Relaxed crystal structures

Cu3NbO4 (I-42m), relaxed in r2SCAN+U:
{"group": "I-42m", "cell": {"a": 4.683, "c": 9.225}, "sites": [["Nb", "2a", 0, 0, 0], ["Cu", "2b", 0, 0, 0.5], ["Cu", "4d", 0, 0.5, 0.25], ["O", "8i", 0.2313, 0.2313, 0.1167]]}

Li3NbO4 (I-42m), relaxed in r2SCAN+U:
{"group": "I-42m", "cell": {"a": 4.509, "c": 8.907}, "sites": [["Nb", "2a", 0, 0, 0], ["Li", "2b", 0, 0, 0.5], ["Li", "4d", 0, 0.5, 0.25], ["O", "8i", 0.2377, 0.2377, 0.1199]]}

Cu2ZnPtO4 (Cmmm), relaxed in r2SCAN+U:
{"group": "Cmmm", "cell": {"a": 6.109, "b": 5.773, "c": 5.242}, "sites": [["Pt", "2a", 0, 0, 0], ["Zn", "2b", 0.5, 0, 0], ["Cu", "4f", 0.25, 0.25, 0.5], ["O", "8o", 0.2495, 0, 0.2524]]}

Cu2ZnPtO4 (Cmmm), relaxed in r2SCANh:
{"group": "Cmmm", "cell": {"a": 6.094, "b": 5.762, "c": 5.219}, "sites": [["Pt", "2a", 0, 0, 0], ["Zn", "2b", 0.5, 0, 0], ["Cu", "4f", 0.25, 0.25, 0.5], ["O", "8o", 0.2492, 0, 0.2539]]}

Cu2CdPtO4 (Cmmm), relaxed in r2SCAN+U:
{"group": "Cmmm", "cell": {"a": 6.505, "b": 5.801, "c": 5.32}, "sites": [["Pt", "2a", 0, 0, 0], ["Cd", "2b", 0.5, 0, 0], ["Cu", "4f", 0.25, 0.25, 0.5], ["O", "8o", 0.2272, 0, 0.2586]]}

Cu4ZnPt3O8 (C2/m), relaxed in r2SCAN+U:
{"group": "I2/m", "cell": {"a": 5.974, "b": 10.487, "c": 5.979, "beta": 89.52}, "sites": [["Zn", "2a", 0, 0, 0], ["Pt", "2c", 0, 0, 0.5], ["Cu", "2d", 0.5, 0, 0], ["Cu", "2b", 0.5, 0, 0.5], ["Cu", "4e", 0.25, 0.25, 0.25], ["Pt", "4f", 0.25, 0.25, 0.75], ["O", "8j", 0.2563, 0.1249, 0.0082], ["O", "8j", 0.258, 0.124, 0.4955]]}

Cu2ZnPdO4 (Cmmm), relaxed in r2SCAN+U:
{"group": "Cmmm", "cell": {"a": 6.037, "b": 5.767, "c": 5.256}, "sites": [["Pd", "2a", 0, 0, 0], ["Zn", "2b", 0.5, 0, 0], ["Cu", "4f", 0.25, 0.25, 0.5], ["O", "8o", 0.2504, 0, 0.2536]]}

Cu5ZnPt2O8 (Cmmm), relaxed in r2SCAN+U:
{"group": "Cmmm", "cell": {"a": 6.046, "b": 5.817, "c": 10.429}, "sites": [["Pt", "2a", 0, 0, 0], ["Zn", "2b", 0.5, 0, 0], ["Pt", "2d", 0, 0, 0.5], ["Cu", "2c", 0.5, 0, 0.5], ["Cu", "8m", 0.25, 0.25, 0.2518], ["O", "8o", 0.2494, 0, 0.128], ["O", "8o", 0.2555, 0, 0.375]]}

Cu5ZnPt2O8 (Immm), relaxed in r2SCAN+U:
{"group": "Immm", "cell": {"a": 6.046, "b": 5.818, "c": 10.43}, "sites": [["Zn", "2a", 0, 0, 0], ["Pt", "2b", 0, 0.5, 0.5], ["Pt", "2d", 0.5, 0, 0.5], ["Cu", "2c", 0.5, 0.5, 0], ["Cu", "8k", 0.25, 0.25, 0.25], ["O", "8m", 0.2505, 0, 0.1277], ["O", "8m", 0.2447, 0, 0.3746]]}

Cu5ZnPt2O8 (Immm), relaxed in r2SCANh:
{"group": "Immm", "cell": {"a": 6.035, "b": 5.791, "c": 10.384}, "sites": [["Zn", "2a", 0, 0, 0], ["Pt", "2b", 0, 0.5, 0.5], ["Pt", "2d", 0.5, 0, 0.5], ["Cu", "2c", 0.5, 0.5, 0], ["Cu", "8k", 0.25, 0.25, 0.25], ["O", "8m", 0.2502, 0, 0.1283], ["O", "8m", 0.2439, 0, 0.3745]]}

Cu2MgPtO4 (Cmmm), relaxed in r2SCAN+U:
{"group": "Cmmm", "cell": {"a": 6.028, "b": 5.804, "c": 5.276}, "sites": [["Pt", "2a", 0, 0, 0], ["Mg", "2b", 0.5, 0, 0], ["Cu", "4f", 0.25, 0.25, 0.5], ["O", "8o", 0.251, 0, 0.2542]]}
